Relaxed structures from a DFT study of Cu on Rh's site at the 1/2⟨110⟩ edge dislocation in Rh (Fm-3m)

They can include metastable forms and reference structures, such as a clean host or a free molecule. Learned potentials proposed many of the starting structures, and made any amorphous part.

The defect in the dipole's cell (CuRh743), relaxed in PBEsol with the first 500 atoms held:
744
Lattice="41.6992 0 0 0.0692 26.1953 2.3156 0 0 9.2623" pbc="T T T"
Rh 16.78 1.034 0.742
Rh 36.153 1.019 0.745
Rh 14 1.176 0.719
Rh 38.925 1.153 0.724
Rh 0.006 1.285 0.7
Rh 11.214 1.309 0.691
Rh 2.791 1.379 0.671
Rh 5.601 1.407 0.656
Rh 8.422 1.389 0.664
Rh 30.493 7.317 0.715
Rh 33.156 7.396 0.716
Rh 35.806 7.503 0.72
Rh 38.43 7.634 0.739
Rh 25.084 0.738 0.801
Rh 27.861 0.737 0.801
Rh 22.314 0.795 0.788
Rh 30.628 0.792 0.788
Rh 19.55 0.901 0.766
Rh 33.389 0.894 0.767
Rh 14.578 7.658 0.751
Rh 12.017 7.824 0.811
Rh 41.007 7.792 0.788
Rh 1.848 7.905 0.868
Rh 4.384 7.889 0.949
Rh 9.481 7.899 0.9
Rh 6.939 7.875 0.963
Rh 7.033 3.547 1.344
Rh 12.718 3.399 1.441
Rh 1.308 3.503 1.411
Rh 9.903 3.521 1.391
Rh 4.162 3.551 1.354
Rh 23.738 2.932 1.529
Rh 26.478 2.904 1.532
Rh 29.216 2.93 1.529
Rh 20.998 3.008 1.517
Rh 31.953 3.004 1.519
Rh 18.252 3.119 1.499
Rh 34.696 3.109 1.502
Rh 37.447 3.234 1.481
Rh 15.493 3.253 1.474
Rh 40.213 3.371 1.452
Rh 31.776 9.541 1.483
Rh 34.407 9.638 1.492
Rh 37.022 9.764 1.509
Rh 13.395 9.936 1.548
Rh 39.62 9.91 1.537
Rh 34.248 16.243 1.51
Rh 36.844 16.389 1.54
Rh 0.509 10.043 1.577
Rh 3.093 10.103 1.615
Rh 5.663 10.103 1.632
Rh 8.229 10.099 1.623
Rh 10.809 10.058 1.59
Rh 39.457 16.518 1.558
Rh 0.388 16.619 1.567
Rh 10.941 16.633 1.568
Rh 3.026 16.684 1.574
Rh 5.665 16.708 1.577
Rh 8.304 16.691 1.575
Rh 5.607 5.671 1.94
Rh 2.731 5.662 2.002
Rh 8.459 5.662 1.965
Rh 11.401 5.601 2.108
Rh 16.992 5.339 2.244
Rh 35.967 5.327 2.25
Rh 14.24 5.472 2.208
Rh 38.702 5.452 2.223
Rh 41.498 5.583 2.156
Rh 7.062 25.436 2.25
Rh 22.426 5.138 2.272
Rh 25.132 5.09 2.277
Rh 27.836 5.09 2.277
Rh 30.541 5.136 2.273
Rh 19.714 5.225 2.262
Rh 33.25 5.219 2.264
Rh 33.052 11.78 2.257
Rh 35.662 11.901 2.276
Rh 38.263 12.043 2.299
Rh 12.157 12.201 2.336
Rh 40.862 12.181 2.328
Rh 35.438 18.519 2.309
Rh 38.056 18.652 2.33
Rh 1.667 18.846 2.336
Rh 40.704 18.763 2.335
Rh 4.334 18.893 2.336
Rh 7.002 18.897 2.336
Rh 9.669 18.858 2.336
Rh 34.92 25 2.33
Rh 37.693 25.135 2.309
Rh 15.367 25.154 2.306
Rh 12.598 25.284 2.283
Rh 40.458 25.262 2.287
Rh 1.52 25.368 2.266
Rh 4.286 25.429 2.251
Rh 9.834 25.385 2.261
Rh 1.765 12.274 2.36
Rh 4.365 12.309 2.383
Rh 6.959 12.308 2.386
Rh 9.555 12.281 2.368
Rh 29.353 24.784 2.384
Rh 32.139 24.871 2.355
Rh 15.391 1.105 3.046
Rh 37.538 1.086 3.05
Rh 12.607 1.247 3.021
Rh 40.314 1.221 3.028
Rh 1.398 1.339 3
Rh 4.191 1.401 2.976
Rh 7.014 1.404 2.972
Rh 9.82 1.358 2.991
Rh 29.16 7.291 3.031
Rh 31.826 7.352 3.031
Rh 34.484 7.447 3.033
Rh 15.878 7.583 3.05
Rh 37.122 7.566 3.042
Rh 34.305 14.039 3.05
Rh 26.473 0.73 3.118
Rh 20.932 0.843 3.093
Rh 23.698 0.76 3.112
Rh 29.246 0.758 3.112
Rh 32.009 0.839 3.093
Rh 18.166 0.966 3.069
Rh 34.77 0.955 3.071
Rh 13.291 7.742 3.093
Rh 39.725 7.71 3.074
Rh 0.58 7.864 3.14
Rh 36.904 14.182 3.078
Rh 39.507 14.319 3.099
Rh 0.423 14.427 3.116
Rh 10.9 14.44 3.12
Rh 3.044 14.491 3.131
Rh 5.663 14.512 3.139
Rh 8.281 14.496 3.134
Rh 36.52 20.767 3.131
Rh 39.245 20.887 3.111
Rh 0.26 20.987 3.099
Rh 11.084 21.003 3.098
Rh 2.967 21.057 3.092
Rh 5.671 21.086 3.089
Rh 8.376 21.067 3.091
Rh 3.115 7.908 3.229
Rh 10.748 7.88 3.169
Rh 33.753 20.635 3.176
Rh 5.66 7.875 3.282
Rh 8.213 7.888 3.255
Rh 2.727 3.541 3.696
Rh 5.598 3.55 3.658
Rh 8.47 3.543 3.677
Rh 11.318 3.47 3.736
Rh 25.108 2.911 3.847
Rh 27.847 2.91 3.847
Rh 22.369 2.965 3.84
Rh 30.584 2.962 3.841
Rh 19.627 3.06 3.824
Rh 33.324 3.054 3.827
Rh 16.875 3.184 3.803
Rh 36.07 3.17 3.808
Rh 14.108 3.325 3.774
Rh 38.828 3.302 3.783
Rh 41.604 3.441 3.75
Rh 33.093 9.586 3.803
Rh 35.717 9.698 3.815
Rh 38.323 9.835 3.837
Rh 35.545 16.317 3.842
Rh 1.567 23.199 3.843
Rh 9.782 23.215 3.841
Rh 4.304 23.256 3.836
Rh 7.043 23.263 3.835
Rh 12.102 10.006 3.884
Rh 40.914 9.983 3.872
Rh 1.802 10.084 3.913
Rh 4.38 10.106 3.942
Rh 6.945 10.101 3.946
Rh 9.517 10.087 3.924
Rh 38.149 16.457 3.866
Rh 40.77 16.573 3.879
Rh 1.706 16.656 3.886
Rh 4.346 16.701 3.892
Rh 6.985 16.704 3.892
Rh 9.623 16.667 3.887
Rh 32.239 22.713 3.938
Rh 35.018 22.852 3.903
Rh 37.778 22.985 3.877
Rh 12.524 23.124 3.856
Rh 40.526 23.104 3.858
Rh 9.921 5.642 4.338
Rh 4.181 5.672 4.271
Rh 7.027 5.668 4.258
Rh 1.252 5.631 4.398
Rh 15.623 5.404 4.545
Rh 12.839 5.542 4.488
Rh 40.089 5.519 4.515
Rh 23.779 5.109 4.591
Rh 26.484 5.084 4.593
Rh 29.188 5.107 4.591
Rh 21.071 5.178 4.583
Rh 31.895 5.173 4.585
Rh 18.355 5.279 4.57
Rh 34.607 5.27 4.573
Rh 37.33 5.388 4.554
Rh 34.359 11.836 4.581
Rh 36.964 11.971 4.602
Rh 39.562 12.115 4.629
Rh 34.145 18.441 4.602
Rh 36.742 18.589 4.638
Rh 39.378 18.711 4.65
Rh 16.755 25.083 4.633
Rh 36.308 25.068 4.635
Rh 13.981 25.221 4.61
Rh 39.076 25.2 4.614
Rh 0.14 25.319 4.592
Rh 11.216 25.34 4.587
Rh 2.901 25.405 4.573
Rh 5.673 25.44 4.565
Rh 8.449 25.417 4.569
Rh 0.464 12.235 4.659
Rh 10.856 12.248 4.668
Rh 3.066 12.298 4.689
Rh 5.662 12.311 4.703
Rh 8.256 12.3 4.695
Rh 0.334 18.808 4.651
Rh 11.001 18.823 4.651
Rh 3 18.874 4.652
Rh 5.669 18.9 4.652
Rh 8.336 18.883 4.652
Rh 30.748 24.82 4.686
Rh 33.53 24.933 4.658
Rh 0.006 1.285 5.331
Rh 11.214 1.309 5.322
Rh 2.791 1.379 5.302
Rh 5.601 1.407 5.287
Rh 8.422 1.389 5.295
Rh 30.493 7.317 5.347
Rh 33.156 7.396 5.347
Rh 25.084 0.738 5.432
Rh 27.861 0.737 5.432
Rh 22.314 0.795 5.419
Rh 30.628 0.792 5.419
Rh 19.55 0.901 5.397
Rh 33.389 0.894 5.398
Rh 16.78 1.034 5.373
Rh 36.153 1.019 5.376
Rh 14 1.176 5.35
Rh 38.925 1.153 5.355
Rh 35.806 7.503 5.351
Rh 38.43 7.634 5.37
Rh 14.578 7.658 5.382
Rh 12.017 7.824 5.443
Rh 41.007 7.792 5.419
Rh 35.604 14.11 5.38
Rh 38.204 14.253 5.405
Rh 40.813 14.378 5.423
Rh 1.733 14.465 5.44
Rh 9.59 14.474 5.443
Rh 37.885 20.829 5.435
Rh 40.603 20.94 5.42
Rh 1.614 21.026 5.41
Rh 9.729 21.04 5.409
Rh 12.44 20.958 5.419
Rh 4.32 21.077 5.406
Rh 7.023 21.083 5.405
Rh 1.848 7.905 5.5
Rh 9.481 7.899 5.531
Rh 4.354 14.506 5.452
Rh 6.972 14.509 5.454
Rh 35.145 20.702 5.464
Rh 4.384 7.889 5.58
Rh 6.939 7.875 5.594
Rh 1.308 3.503 6.042
Rh 7.033 3.547 5.975
Rh 9.903 3.521 6.022
Rh 4.162 3.551 5.985
Rh 20.998 3.008 6.148
Rh 18.252 3.119 6.13
Rh 34.696 3.109 6.133
Rh 37.447 3.234 6.112
Rh 15.493 3.252 6.105
Rh 12.718 3.399 6.072
Rh 40.213 3.371 6.083
Rh 31.776 9.541 6.114
Rh 34.407 9.638 6.123
Rh 37.022 9.764 6.14
Rh 34.248 16.243 6.141
Rh 5.673 23.266 6.15
Rh 23.738 2.932 6.16
Rh 26.478 2.904 6.163
Rh 29.216 2.93 6.161
Rh 31.953 3.004 6.15
Rh 13.395 9.936 6.179
Rh 39.62 9.91 6.169
Rh 0.509 10.043 6.208
Rh 3.093 10.103 6.246
Rh 10.809 10.058 6.221
Rh 36.844 16.389 6.171
Rh 39.457 16.518 6.189
Rh 0.388 16.619 6.198
Rh 10.941 16.633 6.199
Rh 3.026 16.684 6.205
Rh 5.665 16.708 6.208
Rh 8.304 16.691 6.206
Rh 33.633 22.782 6.235
Rh 36.4 22.92 6.205
Rh 39.153 23.047 6.183
Rh 13.897 23.066 6.181
Rh 0.198 23.155 6.166
Rh 2.935 23.233 6.154
Rh 8.413 23.245 6.153
Rh 11.152 23.174 6.163
Rh 5.663 10.103 6.263
Rh 8.229 10.099 6.254
Rh 2.731 5.662 6.633
Rh 5.607 5.671 6.571
Rh 8.459 5.662 6.597
Rh 11.401 5.601 6.739
Rh 14.24 5.472 6.839
Rh 41.498 5.583 6.787
Rh 22.426 5.138 6.903
Rh 25.132 5.09 6.908
Rh 27.836 5.09 6.908
Rh 30.541 5.136 6.904
Rh 19.714 5.225 6.893
Rh 33.25 5.219 6.895
Rh 16.992 5.339 6.875
Rh 35.967 5.327 6.881
Rh 38.702 5.452 6.854
Rh 33.052 11.78 6.888
Rh 35.662 11.901 6.907
Rh 38.263 12.043 6.93
Rh 35.438 18.519 6.94
Rh 37.693 25.135 6.94
Rh 15.367 25.154 6.937
Rh 12.598 25.284 6.914
Rh 40.458 25.262 6.919
Rh 1.52 25.368 6.897
Rh 4.286 25.429 6.883
Rh 7.062 25.436 6.881
Rh 9.834 25.385 6.892
Rh 12.157 12.201 6.967
Rh 40.862 12.181 6.959
Rh 1.765 12.274 6.991
Rh 4.365 12.309 7.014
Rh 6.959 12.308 7.017
Rh 9.555 12.281 6.999
Rh 38.056 18.652 6.961
Rh 1.667 18.846 6.967
Rh 40.704 18.763 6.967
Rh 4.334 18.893 6.967
Rh 7.002 18.897 6.967
Rh 9.669 18.858 6.967
Rh 29.353 24.784 7.015
Rh 32.139 24.871 6.986
Rh 34.92 25 6.961
Rh 1.398 1.339 7.631
Rh 4.191 1.401 7.607
Rh 7.014 1.404 7.603
Rh 9.82 1.358 7.622
Rh 26.473 0.73 7.749
Rh 20.932 0.843 7.724
Rh 23.698 0.76 7.743
Rh 29.246 0.758 7.742
Rh 32.009 0.839 7.724
Rh 18.166 0.966 7.7
Rh 34.77 0.955 7.702
Rh 15.391 1.105 7.677
Rh 37.538 1.086 7.681
Rh 12.607 1.247 7.652
Rh 40.314 1.221 7.659
Rh 29.16 7.291 7.662
Rh 31.826 7.352 7.662
Rh 34.484 7.447 7.663
Rh 15.878 7.583 7.681
Rh 37.122 7.566 7.673
Rh 13.291 7.742 7.723
Rh 39.725 7.71 7.705
Rh 34.305 14.039 7.682
Rh 36.904 14.182 7.709
Rh 39.507 14.319 7.73
Rh 0.423 14.427 7.747
Rh 39.245 20.887 7.742
Rh 0.26 20.987 7.73
Rh 11.084 21.003 7.729
Rh 2.967 21.057 7.723
Rh 5.671 21.086 7.721
Rh 8.376 21.067 7.722
Rh 0.58 7.864 7.771
Rh 10.748 7.88 7.8
Rh 10.9 14.44 7.751
Rh 3.044 14.491 7.762
Rh 5.663 14.512 7.77
Rh 8.281 14.496 7.765
Rh 33.753 20.635 7.808
Rh 36.52 20.767 7.763
Rh 3.115 7.909 7.86
Rh 5.66 7.875 7.913
Rh 8.213 7.888 7.885
Rh 2.727 3.541 8.327
Rh 5.598 3.55 8.288
Rh 8.47 3.543 8.308
Rh 16.874 3.183 8.434
Rh 36.07 3.17 8.439
Rh 14.108 3.325 8.405
Rh 38.828 3.302 8.414
Rh 41.604 3.441 8.381
Rh 11.318 3.469 8.366
Rh 33.093 9.586 8.434
Rh 35.717 9.698 8.446
Rh 25.108 2.911 8.478
Rh 27.847 2.91 8.478
Rh 22.369 2.965 8.471
Rh 30.584 2.962 8.472
Rh 19.627 3.06 8.455
Rh 33.324 3.054 8.457
Rh 38.323 9.835 8.468
Rh 12.102 10.006 8.515
Rh 40.914 9.983 8.503
Rh 1.802 10.084 8.544
Rh 35.545 16.317 8.473
Rh 38.149 16.457 8.497
Rh 40.77 16.573 8.51
Rh 1.706 16.656 8.517
Rh 4.346 16.701 8.523
Rh 6.985 16.704 8.523
Rh 9.623 16.667 8.518
Rh 35.018 22.852 8.534
Rh 37.778 22.985 8.508
Rh 12.524 23.124 8.487
Rh 40.526 23.104 8.489
Rh 1.567 23.199 8.474
Rh 9.782 23.215 8.472
Rh 4.304 23.256 8.467
Rh 7.043 23.263 8.466
Rh 4.38 10.106 8.573
Rh 6.945 10.101 8.577
Rh 9.517 10.087 8.555
Rh 32.239 22.713 8.569
Rh 4.181 5.672 8.902
Rh 7.027 5.668 8.889
Rh 1.251 5.631 9.029
Rh 9.921 5.642 8.969
Rh 12.839 5.542 9.119
Rh 40.089 5.519 9.145
Rh 23.779 5.109 9.221
Rh 26.484 5.084 9.224
Rh 29.188 5.107 9.222
Rh 21.071 5.178 9.214
Rh 31.895 5.173 9.216
Rh 18.355 5.279 9.201
Rh 34.607 5.27 9.204
Rh 15.623 5.404 9.176
Rh 37.33 5.388 9.185
Rh 34.359 11.836 9.212
Rh 36.964 11.971 9.233
Rh 34.145 18.441 9.233
Rh 13.981 25.221 9.241
Rh 39.076 25.2 9.245
Rh 0.14 25.319 9.223
Rh 11.216 25.34 9.218
Rh 2.901 25.405 9.204
Rh 5.673 25.44 9.196
Rh 8.449 25.417 9.2
Rh 39.562 12.115 9.259
Rh 0.464 12.235 9.29
Rh 10.856 12.248 9.299
Rh 3.066 12.298 9.32
Rh 5.662 12.311 9.334
Rh 8.256 12.3 9.326
Rh 36.742 18.589 9.269
Rh 39.378 18.711 9.28
Rh 0.334 18.808 9.282
Rh 11.001 18.823 9.282
Rh 3 18.874 9.282
Rh 5.669 18.9 9.283
Rh 8.336 18.883 9.282
Rh 30.748 24.82 9.317
Rh 33.53 24.933 9.288
Rh 16.755 25.083 9.264
Rh 36.308 25.068 9.266
Rh 35.604 14.11 10.011
Rh 38.204 14.253 10.035
Rh 1.614 21.026 10.041
Rh 9.729 21.04 10.04
Rh 12.44 20.958 10.05
Rh 4.32 21.078 10.036
Rh 7.023 21.083 10.036
Rh 40.813 14.378 10.054
Rh 1.733 14.465 10.071
Rh 4.354 14.506 10.083
Rh 6.972 14.509 10.085
Rh 9.59 14.474 10.074
Rh 35.145 20.702 10.095
Rh 37.885 20.829 10.066
Rh 40.603 20.94 10.051
Rh 36.4 22.92 10.836
Rh 39.153 23.047 10.813
Rh 13.897 23.066 10.812
Rh 0.198 23.155 10.796
Rh 2.935 23.233 10.785
Rh 8.413 23.245 10.784
Rh 11.152 23.174 10.794
Rh 5.673 23.266 10.781
Rh 33.633 22.782 10.866
Rh 22.491 7.319 0.715
Rh 25.158 7.275 0.715
Rh 27.826 7.275 0.715
Rh 19.831 7.402 0.717
Rh 17.189 7.516 0.725
Rh 23.932 16.071 1.421
Rh 26.5 16.071 1.42
Rh 29.075 16.066 1.433
Rh 21.223 9.545 1.484
Rh 23.86 9.482 1.477
Rh 26.498 9.463 1.474
Rh 29.138 9.481 1.477
Rh 18.597 9.649 1.496
Rh 15.988 9.783 1.516
Rh 21.368 16.117 1.467
Rh 31.658 16.115 1.468
Rh 18.783 16.253 1.513
Rh 16.185 16.406 1.541
Rh 13.572 16.535 1.557
Rh 25.232 18.295 2.086
Rh 27.787 18.286 2.093
Rh 22.576 11.702 2.242
Rh 25.194 11.664 2.229
Rh 27.812 11.662 2.229
Rh 30.432 11.698 2.241
Rh 22.696 18.265 2.163
Rh 30.326 18.261 2.171
Rh 20.162 18.363 2.248
Rh 19.96 11.789 2.259
Rh 17.352 11.916 2.279
Rh 14.754 12.065 2.305
Rh 32.865 18.359 2.255
Rh 17.597 18.531 2.306
Rh 14.979 18.669 2.329
Rh 12.332 18.779 2.334
Rh 18.146 25.012 2.328
Rh 23.72 24.786 2.383
Rh 26.54 24.763 2.396
Rh 20.932 24.874 2.355
Rh 23.824 7.293 3.031
Rh 26.492 7.27 3.031
Rh 21.161 7.358 3.032
Rh 18.507 7.456 3.036
Rh 21.314 13.932 3.021
Rh 23.911 13.874 2.991
Rh 26.505 13.859 2.977
Rh 29.101 13.868 2.989
Rh 31.704 13.924 3.018
Rh 18.715 14.049 3.051
Rh 16.119 14.2 3.08
Rh 13.515 14.338 3.102
Rh 16.527 20.783 3.132
Rh 13.799 20.905 3.11
Rh 19.302 20.643 3.181
Rh 22.198 20.532 3.32
Rh 30.873 20.53 3.304
Rh 25.112 20.502 3.42
Rh 27.955 20.497 3.415
Rh 25.223 16.068 3.734
Rh 27.792 16.064 3.736
Rh 22.541 9.515 3.793
Rh 25.179 9.467 3.79
Rh 27.818 9.467 3.791
Rh 30.457 9.506 3.796
Rh 19.909 9.593 3.805
Rh 17.291 9.713 3.821
Rh 14.69 9.859 3.846
Rh 22.654 16.087 3.763
Rh 30.367 16.08 3.764
Rh 20.074 16.178 3.807
Rh 32.954 16.172 3.805
Rh 17.482 16.331 3.843
Rh 14.88 16.474 3.866
Rh 12.258 16.589 3.879
Rh 20.825 22.716 3.939
Rh 18.04 22.863 3.902
Rh 15.275 23.003 3.876
Rh 23.664 22.627 3.996
Rh 26.538 22.62 4.025
Rh 29.409 22.625 3.993
Rh 23.963 18.276 4.435
Rh 26.512 18.295 4.397
Rh 29.06 18.264 4.443
Rh 26.503 11.658 4.542
Rh 29.122 11.675 4.55
Rh 21.43 18.298 4.523
Rh 31.595 18.294 4.531
Rh 21.267 11.74 4.568
Rh 23.886 11.678 4.553
Rh 31.743 11.733 4.564
Rh 18.654 11.849 4.583
Rh 16.052 11.989 4.607
Rh 13.456 12.138 4.636
Rh 18.886 18.449 4.601
Rh 16.292 18.604 4.637
Rh 13.657 18.728 4.648
Rh 22.325 24.821 4.687
Rh 25.126 24.767 4.708
Rh 27.951 24.766 4.708
Rh 19.539 24.94 4.656
Rh 22.491 7.32 5.346
Rh 25.158 7.276 5.346
Rh 27.825 7.276 5.347
Rh 19.831 7.404 5.349
Rh 22.613 13.897 5.323
Rh 25.21 13.863 5.298
Rh 27.802 13.86 5.297
Rh 30.402 13.889 5.318
Rh 17.189 7.517 5.356
Rh 20.014 13.984 5.354
Rh 33.005 13.975 5.35
Rh 17.418 14.125 5.384
Rh 14.819 14.272 5.407
Rh 12.209 14.395 5.427
Rh 15.16 20.847 5.435
Rh 32.337 20.574 5.54
Rh 17.905 20.714 5.466
Rh 20.729 20.578 5.553
Rh 23.665 20.507 5.704
Rh 26.532 20.497 5.742
Rh 29.399 20.504 5.693
Rh 26.503 16.066 6.045
Rh 21.224 9.545 6.115
Rh 23.859 9.482 6.107
Rh 26.495 9.468 6.107
Rh 29.137 9.482 6.108
Rh 18.601 9.656 6.13
Rh 15.988 9.783 6.148
Rh 21.374 16.124 6.107
Rh 23.938 16.072 6.066
Rh 29.076 16.065 6.061
Rh 31.659 16.115 6.1
Rh 18.785 16.25 6.138
Rh 16.186 16.405 6.17
Rh 13.572 16.535 6.19
Rh 19.428 22.788 6.234
Rh 16.655 22.935 6.204
Rh 25.098 22.619 6.333
Rh 27.974 22.618 6.331
Rh 22.234 22.658 6.282
Rh 30.833 22.655 6.278
Rh 25.233 18.284 6.726
Rh 27.787 18.282 6.727
Rh 22.701 18.269 6.794
Rh 30.326 18.261 6.801
Rh 22.576 11.702 6.875
Rh 25.193 11.666 6.862
Rh 27.812 11.663 6.861
Rh 30.432 11.699 6.872
Rh 19.961 11.792 6.892
Rh 17.352 11.917 6.911
Rh 14.755 12.065 6.936
Rh 20.167 18.359 6.886
Rh 32.865 18.359 6.887
Rh 17.598 18.53 6.938
Rh 14.98 18.67 6.959
Rh 12.332 18.779 6.966
Rh 23.722 24.786 7.016
Rh 26.538 24.762 7.025
Rh 20.931 24.875 6.986
Rh 18.146 25.011 6.96
Rh 23.907 13.877 7.623
Rh 26.502 13.863 7.609
Rh 29.1 13.869 7.621
Rh 23.824 7.292 7.661
Rh 26.492 7.27 7.661
Rh 21.16 7.357 7.663
Rh 18.507 7.457 7.666
Rh 21.318 13.931 7.653
Rh 31.702 13.926 7.65
Rh 18.719 14.054 7.683
Rh 16.121 14.2 7.711
Rh 13.517 14.339 7.733
Rh 13.799 20.905 7.742
Rh 19.3 20.641 7.81
Rh 16.528 20.782 7.763
Rh 30.874 20.53 7.935
Rh 22.209 20.529 7.957
Rh 25.113 20.5 8.049
Rh 27.955 20.497 8.046
Rh 22.541 9.51 8.427
Rh 25.179 9.466 8.422
Rh 27.818 9.467 8.422
Rh 30.457 9.507 8.427
Rh 19.909 9.592 8.437
Cu 22.65 16.073 8.393
Rh 25.205 16.069 8.368
Rh 27.78 16.065 8.368
Rh 30.356 16.08 8.394
Rh 20.092 16.179 8.438
Rh 32.952 16.172 8.436
Rh 17.29 9.713 8.452
Rh 14.69 9.859 8.477
Rh 17.494 16.33 8.472
Rh 14.89 16.473 8.497
Rh 12.259 16.589 8.51
Rh 18.039 22.863 8.533
Rh 15.275 23.003 8.507
Rh 23.667 22.628 8.63
Rh 29.409 22.624 8.623
Rh 20.825 22.714 8.568
Rh 26.539 22.621 8.655
Rh 26.507 18.295 9.03
Rh 23.947 18.274 9.059
Rh 29.058 18.265 9.074
Rh 21.268 11.738 9.197
Rh 23.884 11.677 9.181
Rh 26.501 11.66 9.174
Rh 29.121 11.676 9.181
Rh 31.743 11.734 9.195
Rh 18.655 11.849 9.215
Rh 16.053 11.989 9.238
Rh 21.445 18.287 9.155
Rh 31.593 18.292 9.162
Rh 18.891 18.448 9.232
Rh 13.456 12.138 9.267
Rh 16.294 18.604 9.268
Rh 13.66 18.727 9.279
Rh 22.325 24.821 9.317
Rh 25.127 24.768 9.339
Rh 27.951 24.767 9.338
Rh 19.54 24.939 9.288
Rh 25.203 13.867 9.924
Rh 27.799 13.862 9.927
Rh 30.4 13.889 9.95
Rh 22.612 13.888 9.953
Rh 20.018 13.985 9.979
Rh 33.004 13.975 9.981
Rh 17.419 14.125 10.013
Rh 14.819 14.272 10.039
Rh 12.21 14.395 10.057
Rh 17.905 20.715 10.098
Rh 15.161 20.847 10.066
Rh 20.718 20.57 10.173
Rh 32.337 20.573 10.171
Rh 23.677 20.51 10.339
Rh 29.399 20.504 10.324
Rh 26.531 20.5 10.371
Rh 16.656 22.935 10.835
Rh 22.235 22.652 10.912
Rh 30.833 22.655 10.909
Rh 19.434 22.784 10.865
Rh 25.104 22.624 10.966
Rh 27.974 22.619 10.963
